Relaxed point defects in Mg2TeO5 (C2/c)

Each is one defect in a periodic cell, named by the atoms that it adds and removes. Nearby atoms may have rearranged, and its site needn't be the most stable one. Unless it was free, the lattice is the bulk crystal's, which may come from another functional.

One interstitial Te atom (Mg24O60Te13, charge +3, atomic moments summing to 0.9 μB), loosely relaxed in r2SCAN:
97
Lattice="-10.3604 0 -0.0092 -2.4435 7.7293 -6.6451 -2.4435 -7.7293 -6.6451" pbc="T T T"
O -13.663 0.775 -12.445
O -5.457 -0.872 -11.651
Mg -9.244 -0.104 -11.684
O -10.671 1.677 -11.663
Mg -12.127 -0.035 -11.553
O -7.615 0.734 -10.973
O -12.951 -1.776 -10.926
O -5.261 1.692 -10.273
O -10.497 -0.867 -10.234
Te -11.557 -2.539 -9.989
Te -6.168 0.038 -10.017
Te -11.379 2.659 -10.022
O -7.06 -1.627 -9.792
O -12.358 1.042 -9.753
O -7.101 3.511 -9.63
Mg -8.18 -3.02 -9.269
O -4.669 4.519 -9.108
O -4.763 -0.701 -9.043
O -9.979 1.866 -9.038
Mg -10.662 -5.251 -8.472
Mg -10.678 0.155 -8.453
O -9.826 -3.381 -8.444
Mg -5.496 -2.445 -8.402
O -6.952 0.883 -8.368
Mg -5.461 2.714 -8.428
Mg -10.632 5.235 -8.403
Mg -3.223 -5.121 -8.281
O -6.814 -4.271 -8.323
Mg -3.212 0.177 -8.257
O -12.121 3.566 -8.336
O -12.154 -1.57 -8.19
Mg -8.386 2.66 -8.238
Mg -3.127 5.293 -7.959
O -8.952 -5.866 -7.604
O -3.927 -3.366 -7.624
O -9.091 -0.905 -7.618
O -3.877 1.93 -7.636
O -9.032 4.431 -7.593
O -11.917 0.928 -6.969
O -6.576 -6.899 -6.944
O -6.603 -1.617 -6.897
O -6.64 3.517 -6.944
O -11.836 6.096 -6.939
O -11.746 -3.944 -6.81
Te -12.705 -7.683 -6.673
Te -7.427 -5.273 -6.672
Te -9.855 -2.607 -6.691
Te -7.538 -0.012 -6.683
Te -12.766 2.605 -6.721
Te -2.672 -2.458 -6.625
Te -7.609 5.127 -6.606
O -8.578 1.556 -6.471
O -3.209 -5.993 -6.376
O -3.625 -0.871 -6.414
O -8.275 -3.592 -6.275
O -3.331 4.227 -6.323
O -8.509 6.785 -6.344
O -6.052 -4.453 -5.716
O -6.146 0.806 -5.749
O -11.327 3.278 -5.723
O -11.669 -1.649 -5.576
O -6.165 5.84 -5.633
Mg -11.972 -5.284 -5.114
Mg -6.82 2.52 -5.116
Mg -12.012 5.062 -5.112
Mg -6.876 -2.672 -5.032
O -8.257 -0.917 -5.039
Mg -12.131 0.163 -5.034
O -3.18 1.695 -5.042
O -8.275 4.155 -5
Mg -4.458 5.15 -5.019
Mg -4.475 -5.226 -4.888
O -3.139 -3.439 -4.949
Mg -4.664 -0.06 -4.891
Mg -9.702 2.459 -4.933
O -10.411 -4.317 -4.353
O -10.419 0.703 -4.314
O -5.302 -1.82 -4.208
O -5.299 3.444 -4.133
Mg -11.312 -2.616 -3.93
O -8.039 1.616 -3.681
O -2.862 -0.946 -3.595
O -2.837 4.199 -3.63
O -7.924 -3.51 -3.531
Te -8.97 -0.047 -3.405
Te -3.737 2.555 -3.36
Te -3.876 -2.532 -3.263
O -4.729 0.962 -3.074
O -9.966 -1.62 -2.954
O -9.89 3.415 -2.997
O -2.299 1.765 -2.472
O -7.537 -0.732 -2.415
Mg -2.988 0.05 -1.756
O -9.634 0.929 -1.713
O -4.436 -1.64 -1.621
Mg -5.928 0.043 -1.583
O -1.413 -0.676 -0.872

O in place of one Mg atom (Mg23O61Te12, charge +2), loosely relaxed in r2SCAN:
96
Lattice="-10.3604 0 -0.0092 -2.4435 7.7293 -6.6451 -2.4435 -7.7293 -6.6451" pbc="T T T"
O -13.613 1.086 -12.232
Mg -9.261 -0.104 -11.738
O -5.531 -0.829 -11.631
O -10.714 1.603 -11.586
Mg -12.065 -0.123 -11.499
O -12.881 -1.82 -10.905
O -7.706 0.748 -10.928
O -10.503 -0.933 -10.246
O -5.426 1.679 -10.203
Te -11.443 -2.579 -9.958
Te -6.302 0.015 -9.936
Te -11.302 2.451 -9.91
O -7.19 -1.645 -9.707
O -12.365 0.931 -9.687
O -7.208 3.509 -9.684
O -4.832 4.413 -9.092
O -9.989 -3.316 -9.028
O -4.826 -0.705 -9.03
O -9.907 1.774 -8.946
Mg -10.647 -5.088 -8.42
Mg -5.507 -2.483 -8.432
Mg -5.489 2.681 -8.392
O -12.126 3.47 -8.404
Mg -10.688 5.264 -8.371
O -6.949 -4.222 -8.318
O -12.121 -1.635 -8.3
Mg -10.665 -0.01 -8.32
O -6.984 0.911 -8.285
Mg -3.278 5.191 -8.302
Mg -3.221 -5.024 -8.246
Mg -8.381 -2.519 -8.231
Mg -3.235 0.077 -8.176
Mg -8.331 2.64 -8.146
O -9.075 -5.902 -7.556
O -3.927 -3.274 -7.619
O -3.893 1.878 -7.593
O -9.08 4.426 -7.621
O -9.077 -0.782 -7.55
O -11.93 -4.188 -7.084
O -6.692 -6.811 -6.946
O -6.703 -1.658 -6.947
O -11.88 0.936 -6.949
O -6.716 3.491 -6.942
O -11.727 6.34 -6.785
Te -7.588 -5.163 -6.666
Te -12.799 2.579 -6.653
Te -7.625 5.145 -6.655
Te -2.5 -2.575 -6.625
Te -7.632 -0.022 -6.626
O -3.456 -6.099 -6.444
O -8.554 -3.534 -6.369
O -3.38 -0.906 -6.354
O -3.296 4.285 -6.413
O -8.539 6.792 -6.357
O -8.56 1.613 -6.325
O -11.332 3.331 -5.756
O -6.165 -4.447 -5.685
O -11.392 -1.889 -5.678
O -6.188 0.709 -5.687
O -6.166 5.859 -5.71
O -11.56 -5.399 -5.074
Mg -6.842 -2.666 -5.133
Mg -12.067 -0.087 -5.081
Mg -6.875 2.482 -5.075
Mg -12.025 5.097 -5.068
O -3.27 -3.421 -5.033
Mg -9.733 -2.601 -4.969
O -8.322 -0.97 -4.967
O -3.113 1.672 -4.997
O -8.32 4.232 -4.993
Mg -4.449 -5.199 -4.907
Mg -4.593 -0.081 -4.882
Mg -9.768 2.479 -4.891
Mg -4.576 5.048 -4.911
O -10.547 -4.657 -4.561
O -5.26 3.292 -4.297
O -5.335 -1.824 -4.226
O -10.453 0.692 -4.246
O -8.241 -3.582 -3.722
O -2.926 -0.923 -3.626
O -8.083 1.632 -3.595
O -2.905 4.235 -3.643
Te -3.854 -2.565 -3.344
Te -8.986 -0.016 -3.316
Te -3.814 2.581 -3.336
O -9.944 3.517 -3.069
O -9.894 -1.677 -2.983
O -4.74 0.945 -3.041
O -7.537 -0.734 -2.375
O -2.363 1.861 -2.393
Mg -3.076 0.087 -1.793
O -4.497 -1.652 -1.66
Mg -5.931 0.068 -1.577
O -9.67 0.931 -1.619
O -1.484 -0.797 -0.995
Te -0.14 0.031 -0.044

O in place of one Mg atom (Mg23O61Te12, charge -2, atomic moments summing to 1.8 μB), loosely relaxed in r2SCAN:
96
Lattice="-10.3604 0 -0.0092 -2.4435 7.7293 -6.6451 -2.4435 -7.7293 -6.6451" pbc="T T T"
Te -4.883 0.016 -13.275
O -13.733 0.6 -12.451
Mg -9.293 -0.11 -11.771
O -10.651 1.51 -11.724
O -5.591 -0.96 -11.612
Mg -12.197 -0.073 -11.529
O -12.862 -1.866 -10.952
O -7.726 0.696 -10.936
O -5.359 -3.495 -10.277
O -10.453 -0.993 -10.267
O -5.422 1.582 -10.185
Te -11.434 -2.591 -9.969
Te -6.299 -0.035 -9.959
Te -11.319 2.541 -9.937
O -7.223 -1.677 -9.656
O -7.164 3.533 -9.683
O -12.298 0.794 -9.639
O -9.987 -3.34 -9.021
O -4.849 -0.759 -8.992
O -9.9 1.806 -8.977
O -4.817 4.48 -9.022
Mg -5.459 2.675 -8.469
Mg -5.532 -2.512 -8.4
Mg -10.698 0.041 -8.417
Mg -10.666 5.255 -8.397
Mg -10.676 -5.095 -8.349
O -6.921 -4.223 -8.304
O -12.122 -1.648 -8.338
Mg -3.22 0.066 -8.251
O -7.013 0.884 -8.28
Mg -3.189 -5.049 -8.186
Mg -8.407 -2.53 -8.183
Mg -8.325 2.652 -8.2
O -12.09 3.547 -8.233
Mg -3.18 5.234 -8.19
O -9.021 -5.878 -7.634
O -3.934 -3.275 -7.619
O -3.873 1.859 -7.627
O -9.064 4.413 -7.596
O -9.115 -0.769 -7.537
O -11.939 -4.163 -7.108
O -6.651 -6.833 -7.017
O -6.691 3.485 -6.961
O -11.935 6.035 -6.976
O -6.729 -1.67 -6.914
O -11.855 0.96 -6.924
Te -12.796 2.593 -6.657
Te -7.609 5.135 -6.655
Te -7.57 -5.206 -6.64
Te -2.468 -2.592 -6.65
Te -7.641 -0.013 -6.637
O -3.462 -6.146 -6.453
O -3.355 -0.904 -6.381
O -8.518 6.773 -6.36
O -8.542 -3.572 -6.319
O -8.545 1.641 -6.333
O -3.41 4.199 -6.341
O -6.121 -4.474 -5.695
O -11.36 -1.848 -5.732
O -6.176 0.718 -5.706
O -11.377 3.305 -5.653
O -6.148 5.847 -5.715
Mg -6.809 -2.702 -5.056
Mg -12.045 -0.083 -5.119
Mg -6.873 2.487 -5.086
Mg -12.046 5.098 -5.103
O -3.306 -3.369 -5.036
O -8.3 -0.906 -4.973
O -3.154 1.65 -5.003
O -8.28 4.203 -4.999
Mg -4.373 -5.257 -4.901
Mg -9.678 -2.52 -4.933
Mg -4.562 -0.065 -4.907
Mg -9.761 2.499 -4.899
Mg -4.562 5.064 -4.88
O -11.559 -4.877 -4.66
O -10.437 0.723 -4.304
O -5.279 3.3 -4.269
O -5.309 -1.772 -4.212
O -10.738 -4.03 -4.138
O -7.994 -3.392 -3.588
O -2.894 -0.898 -3.629
O -8.062 1.658 -3.613
Te -3.827 -2.542 -3.34
Te -8.997 0.031 -3.306
Te -3.814 2.581 -3.337
O -9.92 -1.609 -3.052
O -4.735 0.946 -3.057
O -9.937 3.507 -3.097
O -2.341 1.873 -2.42
O -7.554 -0.684 -2.339
Mg -2.987 0.098 -1.772
O -4.495 -1.643 -1.659
O -9.693 0.954 -1.703
Mg -5.904 0.069 -1.579
O -1.433 -0.747 -0.963

O in place of one Mg atom (Mg23O61Te12, charge -4), loosely relaxed in r2SCAN:
96
Lattice="-10.3604 0 -0.0092 -2.4435 7.7293 -6.6451 -2.4435 -7.7293 -6.6451" pbc="T T T"
O -13.782 0.665 -12.385
Mg -9.334 -0.148 -11.819
O -10.655 1.415 -11.808
O -5.612 -1.01 -11.652
Mg -12.211 -0.072 -11.523
O -12.872 -1.884 -10.953
O -7.768 0.645 -10.987
O -10.443 -1.026 -10.292
O -5.454 1.479 -10.303
Te -11.432 -2.604 -9.978
Te -6.346 -0.092 -9.996
Te -11.605 2.579 -9.99
O -13.841 2.914 -9.981
O -7.18 3.51 -9.772
O -7.261 -1.734 -9.709
O -12.32 0.694 -9.609
O -10.027 1.872 -9.077
O -9.98 -3.353 -9.036
O -4.893 -0.801 -8.998
Mg -5.15 2.687 -8.745
O -5.073 4.65 -8.726
Mg -10.697 0.108 -8.485
Mg -10.653 5.276 -8.466
Mg -10.668 -5.084 -8.352
Mg -5.523 -2.562 -8.384
Mg -3.19 5.187 -8.397
O -6.93 -4.248 -8.324
O -12.125 -1.702 -8.341
Mg -3.231 -0.002 -8.257
O -7.063 0.832 -8.346
Mg -8.382 2.63 -8.324
Mg -3.177 -5.063 -8.192
Mg -8.415 -2.555 -8.176
O -12.008 3.523 -8.183
O -9.021 -5.886 -7.693
O -3.903 -3.298 -7.581
O -9.134 -0.773 -7.6
O -9.105 4.381 -7.622
O -3.884 1.759 -7.525
O -6.651 -6.859 -7.077
O -11.906 -4.21 -7.045
O -6.77 -1.704 -6.951
O -6.743 3.463 -6.99
O -11.859 6.07 -6.964
O -11.808 0.947 -6.897
Te -12.779 -7.716 -6.66
Te -7.669 -0.026 -6.68
Te -12.771 2.568 -6.663
Te -7.638 5.11 -6.716
Te -7.604 -5.254 -6.628
Te -12.767 -2.62 -6.625
O -3.512 -6.185 -6.507
O -3.322 -0.939 -6.383
O -8.565 1.628 -6.385
O -3.381 4.185 -6.385
O -8.552 6.738 -6.371
O -8.57 -3.613 -6.33
O -11.28 -1.818 -5.788
O -6.184 0.691 -5.764
O -6.158 5.833 -5.8
O -6.128 -4.494 -5.732
O -11.385 3.299 -5.617
Mg -6.854 2.479 -5.173
Mg -6.846 -2.724 -5.059
Mg -11.995 -0.089 -5.114
Mg -12.053 5.095 -5.135
O -3.208 -3.41 -4.993
O -8.315 -0.873 -5.011
Mg -4.544 -0.053 -4.964
O -3.124 1.637 -4.99
O -8.299 4.199 -5.014
Mg -4.572 5.037 -4.965
Mg -4.39 -5.296 -4.933
Mg -9.738 2.528 -4.939
Mg -9.701 -2.624 -4.804
O -5.287 -1.784 -4.322
O -10.42 0.787 -4.297
O -5.267 3.283 -4.322
O -8.025 1.709 -3.66
O -11.028 -3.431 -3.628
O -8.022 -3.3 -3.613
O -2.896 -0.9 -3.646
O -2.909 4.221 -3.634
Te -3.813 2.57 -3.354
Te -3.864 -2.537 -3.35
Te -8.951 0.089 -3.334
O -4.746 0.941 -3.106
O -9.928 3.494 -3.083
O -9.876 -1.477 -3.025
O -7.504 -0.637 -2.385
O -2.342 1.867 -2.419
Mg -2.948 0.073 -1.781
O -4.656 -1.606 -1.737
O -9.629 1 -1.694
Mg -5.885 0.074 -1.591
O -1.37 -0.773 -1.017

O in place of one Mg atom (Mg23O61Te12, charge +1, atomic moments summing to 0.9 μB), loosely relaxed in r2SCAN:
96
Lattice="-10.3604 0 -0.0092 -2.4435 7.7293 -6.6451 -2.4435 -7.7293 -6.6451" pbc="T T T"
O -13.613 1.082 -12.211
Mg -9.26 -0.105 -11.746
O -5.543 -0.851 -11.636
O -10.69 1.593 -11.592
Mg -12.062 -0.121 -11.497
O -12.88 -1.816 -10.918
O -7.716 0.73 -10.923
O -10.501 -0.937 -10.255
O -5.414 1.629 -10.19
Te -11.446 -2.579 -9.962
Te -6.302 0.009 -9.926
Te -11.308 2.453 -9.922
O -7.194 -1.655 -9.697
O -12.351 0.92 -9.678
O -7.22 3.526 -9.673
O -4.834 4.419 -9.095
O -9.986 -3.314 -9.039
O -4.83 -0.726 -9.018
O -9.91 1.784 -8.944
Mg -10.666 -5.066 -8.391
Mg -5.516 -2.485 -8.428
Mg -5.495 2.673 -8.434
O -12.13 3.472 -8.402
Mg -10.688 5.259 -8.386
O -6.939 -4.221 -8.324
O -12.121 -1.63 -8.312
Mg -10.676 -0.006 -8.336
O -7.003 0.907 -8.269
Mg -3.286 5.202 -8.302
Mg -3.208 -5.007 -8.237
Mg -8.388 -2.511 -8.228
Mg -3.24 0.061 -8.178
Mg -8.332 2.652 -8.151
O -9.066 -5.889 -7.56
O -3.94 -3.267 -7.621
O -3.894 1.874 -7.601
O -9.092 4.433 -7.609
O -9.093 -0.779 -7.536
O -11.943 -4.172 -7.094
O -6.688 -6.812 -6.96
O -6.716 3.493 -6.952
O -6.712 -1.649 -6.942
O -11.882 0.94 -6.948
O -11.73 6.334 -6.79
Te -7.578 -5.162 -6.667
Te -7.626 5.146 -6.657
Te -2.491 -2.599 -6.626
Te -7.64 -0.015 -6.622
Te -2.444 2.58 -6.648
O -3.473 -6.103 -6.438
O -8.53 -3.53 -6.369
O -3.368 -0.917 -6.35
O -3.3 4.285 -6.423
O -8.53 6.801 -6.355
O -8.566 1.622 -6.318
O -11.336 3.333 -5.762
O -6.148 -4.455 -5.687
O -11.389 -1.888 -5.675
O -6.194 0.713 -5.679
O -6.161 5.857 -5.718
Mg -6.835 -2.67 -5.14
Mg -12.072 -0.1 -5.091
Mg -6.881 2.49 -5.075
Mg -12.024 5.098 -5.073
O -11.535 -5.431 -4.991
O -3.278 -3.429 -5.024
Mg -9.735 -2.61 -4.982
O -8.328 -0.965 -4.96
O -3.117 1.668 -5.002
O -8.311 4.231 -4.998
Mg -4.437 -5.218 -4.864
Mg -4.593 -0.088 -4.886
Mg -9.775 2.48 -4.891
Mg -4.572 5.056 -4.907
O -10.481 -4.663 -4.586
O -5.26 3.296 -4.302
O -5.345 -1.811 -4.227
O -10.459 0.69 -4.242
O -8.225 -3.575 -3.719
O -2.907 4.238 -3.654
O -2.931 -0.922 -3.626
O -8.088 1.639 -3.588
Te -3.865 -2.566 -3.352
Te -8.989 -0.009 -3.31
Te -3.809 2.586 -3.347
O -9.948 3.519 -3.097
O -9.888 -1.677 -2.98
O -4.736 0.951 -3.043
O -7.539 -0.729 -2.368
O -2.356 1.867 -2.401
Mg -3.071 0.089 -1.806
O -4.505 -1.645 -1.661
Mg -5.927 0.076 -1.577
O -9.668 0.935 -1.614
O -1.482 -0.784 -0.998
Te -0.139 0.035 -0.032

O in place of one Mg atom (Mg23O61Te12, charge -1, atomic moments summing to 0.9 μB), loosely relaxed in r2SCAN:
96
Lattice="-10.3604 0 -0.0092 -2.4435 7.7293 -6.6451 -2.4435 -7.7293 -6.6451" pbc="T T T"
O -13.758 0.635 -12.455
Mg -9.309 -0.103 -11.737
O -5.603 -0.954 -11.628
O -10.732 1.652 -11.61
Mg -12.222 -0.063 -11.55
O -12.889 -1.835 -10.942
O -7.745 0.706 -10.923
O -10.505 -0.945 -10.258
O -5.441 1.588 -10.204
Te -11.457 -2.577 -9.972
Te -6.304 -0.027 -9.966
Te -11.279 2.534 -9.903
O -7.216 -1.676 -9.666
O -12.29 0.956 -9.669
O -7.162 3.536 -9.666
O -4.782 4.461 -9.063
O -10.003 -3.315 -9.028
O -4.837 -0.748 -9.019
O -9.881 1.793 -8.958
Mg -5.46 2.674 -8.481
Mg -5.525 -2.495 -8.421
Mg -10.678 0.02 -8.379
Mg -10.672 5.267 -8.382
Mg -10.688 -5.081 -8.35
O -6.929 -4.213 -8.308
O -12.142 -1.616 -8.338
O -7.002 0.892 -8.277
O -12.077 3.482 -8.33
Mg -3.202 -5.046 -8.191
Mg -8.403 -2.512 -8.213
Mg -3.227 0.054 -8.233
Mg -8.301 2.659 -8.175
Mg -3.191 5.254 -8.211
O -9.043 -5.855 -7.579
O -3.95 -3.276 -7.618
O -3.878 1.846 -7.639
O -9.065 4.429 -7.607
O -9.101 -0.771 -7.526
O -11.949 -4.163 -7.106
O -6.692 3.502 -6.952
O -11.936 6.044 -6.979
O -6.7 -6.806 -6.948
O -6.696 -1.648 -6.926
O -11.87 0.934 -6.943
Te -2.451 2.564 -6.654
Te -7.613 5.152 -6.652
Te -2.461 -7.705 -6.638
Te -7.575 -5.147 -6.643
Te -2.487 -2.606 -6.64
Te -7.622 -0.008 -6.635
O -3.492 -6.148 -6.468
O -3.367 -0.915 -6.366
O -3.39 4.191 -6.388
O -8.53 6.798 -6.353
O -8.514 -3.509 -6.334
O -8.542 1.64 -6.328
O -6.127 -4.455 -5.678
O -11.385 -1.87 -5.71
O -6.173 0.729 -5.692
O -11.371 3.301 -5.711
O -6.164 5.863 -5.696
Mg -6.81 -2.672 -5.088
Mg -12.06 -0.098 -5.107
Mg -6.878 2.496 -5.08
Mg -12.047 5.094 -5.115
O -3.284 -3.398 -5.024
Mg -9.711 -2.522 -4.98
O -8.283 -0.931 -4.968
O -3.148 1.646 -5.006
O -8.303 4.227 -5.001
Mg -4.378 -5.256 -4.9
Mg -4.575 -0.075 -4.888
Mg -9.768 2.494 -4.899
Mg -4.563 5.067 -4.9
O -11.425 -5.087 -4.48
O -10.35 -4.311 -4.28
O -10.435 0.7 -4.317
O -5.275 3.304 -4.277
O -5.313 -1.791 -4.204
O -2.913 4.23 -3.65
O -8.034 -3.527 -3.605
O -2.908 -0.894 -3.621
O -8.072 1.656 -3.605
Te -3.818 -2.55 -3.339
Te -8.997 0.018 -3.309
Te -3.817 2.584 -3.339
O -9.89 -1.654 -3.068
O -9.961 3.521 -3.108
O -4.742 0.954 -3.033
O -2.355 1.873 -2.411
O -7.547 -0.697 -2.35
Mg -3.014 0.106 -1.747
O -9.7 0.94 -1.71
O -4.481 -1.635 -1.648
Mg -5.925 0.091 -1.562
O -1.446 -0.748 -0.972

O in place of one Mg atom (Mg23O61Te12, charge -3, atomic moments summing to 0.8 μB), loosely relaxed in r2SCAN:
96
Lattice="-10.3604 0 -0.0092 -2.4435 7.7293 -6.6451 -2.4435 -7.7293 -6.6451" pbc="T T T"
O -13.778 0.67 -12.376
Mg -9.321 -0.153 -11.807
O -10.62 1.448 -11.769
O -5.61 -0.995 -11.642
Mg -12.219 -0.091 -11.528
O -7.76 0.646 -10.973
O -12.869 -1.892 -10.949
O -10.436 -1.033 -10.282
O -5.467 1.514 -10.261
O -13.989 3 -10.28
Te -11.433 -2.612 -9.971
Te -6.335 -0.086 -9.988
Te -11.413 2.541 -10.034
O -7.248 -1.728 -9.694
O -7.188 3.515 -9.744
O -12.282 0.726 -9.631
O -9.953 1.838 -9.069
O -9.984 -3.363 -9.026
O -4.875 -0.785 -9.003
O -5.04 4.609 -8.759
Mg -5.358 2.673 -8.612
Mg -10.699 0.069 -8.464
Mg -10.666 5.261 -8.454
Mg -5.521 -2.547 -8.399
Mg -10.673 -5.097 -8.336
O -6.924 -4.247 -8.327
O -12.121 -1.69 -8.338
Mg -3.218 0.031 -8.277
O -7.039 0.85 -8.325
Mg -8.356 2.636 -8.264
Mg -3.203 5.209 -8.33
Mg -3.183 -5.06 -8.186
Mg -8.411 -2.553 -8.187
O -12.072 3.536 -8.24
O -9.019 -5.898 -7.658
O -3.914 -3.291 -7.589
O -9.125 -0.779 -7.586
O -3.868 1.826 -7.62
O -9.106 4.384 -7.61
O -6.647 -6.861 -7.064
O -11.914 -4.202 -7.041
O -6.745 3.453 -6.99
O -11.872 6.069 -6.962
O -6.754 -1.696 -6.944
O -11.826 0.957 -6.925
Te -7.57 -5.24 -6.654
Te -7.662 -0.027 -6.67
Te -12.775 2.588 -6.69
Te -7.641 5.11 -6.693
Te -12.777 -7.712 -6.644
Te -12.786 -2.615 -6.636
O -3.5 -6.175 -6.493
O -3.326 -0.923 -6.388
O -8.572 1.62 -6.372
O -3.382 4.199 -6.371
O -8.544 6.749 -6.358
O -8.555 -3.615 -6.326
O -11.303 -1.825 -5.77
O -6.183 0.701 -5.753
O -6.158 5.825 -5.787
O -6.115 -4.493 -5.729
O -11.373 3.298 -5.654
Mg -6.82 -2.72 -5.076
Mg -12.016 -0.08 -5.128
Mg -6.864 2.481 -5.141
Mg -12.05 5.089 -5.131
O -3.23 -3.398 -4.996
O -8.31 -0.896 -5.002
Mg -4.551 -0.058 -4.954
O -3.14 1.642 -5.021
O -8.295 4.188 -5.008
Mg -4.388 -5.29 -4.924
Mg -9.672 -2.597 -4.861
Mg -9.751 2.509 -4.92
Mg -4.569 5.046 -4.945
O -5.295 -1.778 -4.296
O -10.426 0.749 -4.291
O -5.269 3.288 -4.314
O -11.095 -3.468 -3.747
O -7.984 -3.346 -3.617
O -2.891 -0.906 -3.635
O -8.035 1.686 -3.647
O -2.906 4.221 -3.641
Te -3.808 2.57 -3.366
Te -3.864 -2.534 -3.341
Te -8.959 0.065 -3.324
O -4.739 0.94 -3.1
O -9.932 3.487 -3.08
O -9.87 -1.54 -3.026
O -7.514 -0.661 -2.375
O -2.336 1.867 -2.435
Mg -2.954 0.085 -1.786
O -4.637 -1.618 -1.714
O -9.639 0.978 -1.692
Mg -5.888 0.063 -1.594
O -1.381 -0.757 -1.003

O in place of one Te atom (Mg24O61Te11, charge +2, atomic moments summing to 1.7 μB), loosely relaxed in r2SCAN:
96
Lattice="-10.3604 0 -0.0092 -2.4435 7.7293 -6.6451 -2.4435 -7.7293 -6.6451" pbc="T T T"
Mg -9.233 -0.094 -11.735
O -10.733 1.605 -11.616
O -5.54 -1.139 -11.424
Mg -11.957 -0.139 -11.403
O -12.85 -1.831 -10.906
O -7.661 0.689 -10.921
O -5.294 1.611 -10.378
O -5.338 -3.519 -10.197
O -10.464 -0.952 -10.233
Te -11.406 -2.592 -9.955
Te -6.204 -0.062 -9.995
Te -11.401 2.551 -9.968
O -12.36 0.919 -9.695
O -7.193 -1.648 -9.588
O -7.137 3.508 -9.636
O -9.982 -3.319 -8.986
O -9.954 1.837 -9.023
O -4.776 4.476 -9.001
O -4.791 -0.677 -8.923
Mg -10.563 5.129 -8.554
Mg -10.661 -5.06 -8.384
Mg -5.524 -2.464 -8.384
Mg -10.642 0.081 -8.37
Mg -5.481 2.675 -8.397
Mg -3.308 -4.96 -8.329
O -6.991 -4.259 -8.314
O -12.098 -1.671 -8.292
O -6.908 0.951 -8.33
O -12.03 3.539 -8.322
Mg -8.388 -2.503 -8.19
Mg -3.19 0.132 -8.155
Mg -8.357 2.64 -8.177
Mg -3.217 5.372 -8.186
O -3.923 -3.261 -7.577
O -9.057 -0.725 -7.586
O -3.841 1.949 -7.603
O -9.05 4.416 -7.578
O -9.138 -5.931 -7.523
O -6.732 -6.814 -6.958
O -11.718 6.419 -6.991
O -11.988 -4.318 -6.897
O -6.689 -1.65 -6.916
O -11.848 0.971 -6.924
O -6.687 3.506 -6.927
Te -7.64 -5.172 -6.659
Te -7.585 0.009 -6.696
Te -12.745 2.641 -6.651
O -3.455 -7.405 -6.555
O -3.778 -6.086 -6.593
Te -2.457 -2.571 -6.639
Te -7.603 5.144 -6.627
O -8.56 -3.532 -6.372
O -3.211 4.375 -6.378
O -3.328 -0.913 -6.329
O -8.536 1.626 -6.335
O -8.538 6.783 -6.333
O -6.188 -4.453 -5.707
O -11.351 -1.9 -5.681
O -6.167 0.717 -5.699
O -11.317 3.355 -5.661
O -6.137 5.877 -5.715
Mg -6.831 -2.668 -5.119
Mg -12.023 -0.077 -5.071
Mg -6.848 2.488 -5.088
O -3.152 -3.503 -4.965
O -8.315 -0.963 -5.015
O -3.13 1.701 -5.011
O -8.283 4.215 -4.96
Mg -12.118 -4.995 -4.935
Mg -9.724 -2.695 -4.911
Mg -4.574 -0.084 -4.903
Mg -9.741 2.476 -4.874
Mg -12.071 5.1 -4.93
Mg -4.542 5.111 -4.851
Mg -4.663 -5.22 -4.776
O -10.405 -4.47 -4.296
O -5.248 -1.862 -4.272
O -5.259 3.334 -4.312
O -10.424 0.715 -4.134
O -8.037 -3.55 -3.682
O -2.875 -0.917 -3.589
O -8.042 1.612 -3.586
Te -8.889 -0.075 -3.387
Te -3.81 -2.554 -3.296
Te -3.844 2.589 -3.349
O -4.773 0.942 -3.06
O -9.861 -1.674 -2.992
O -9.899 3.492 -3.022
O -7.447 -0.817 -2.451
O -2.391 1.848 -2.436
Mg -3.207 0.158 -1.855
O -4.497 -1.636 -1.654
Mg -5.951 0.069 -1.549
O -9.421 0.765 -1.508
O -1.562 -0.451 -0.892
O -8.975 -0.013 -0.317
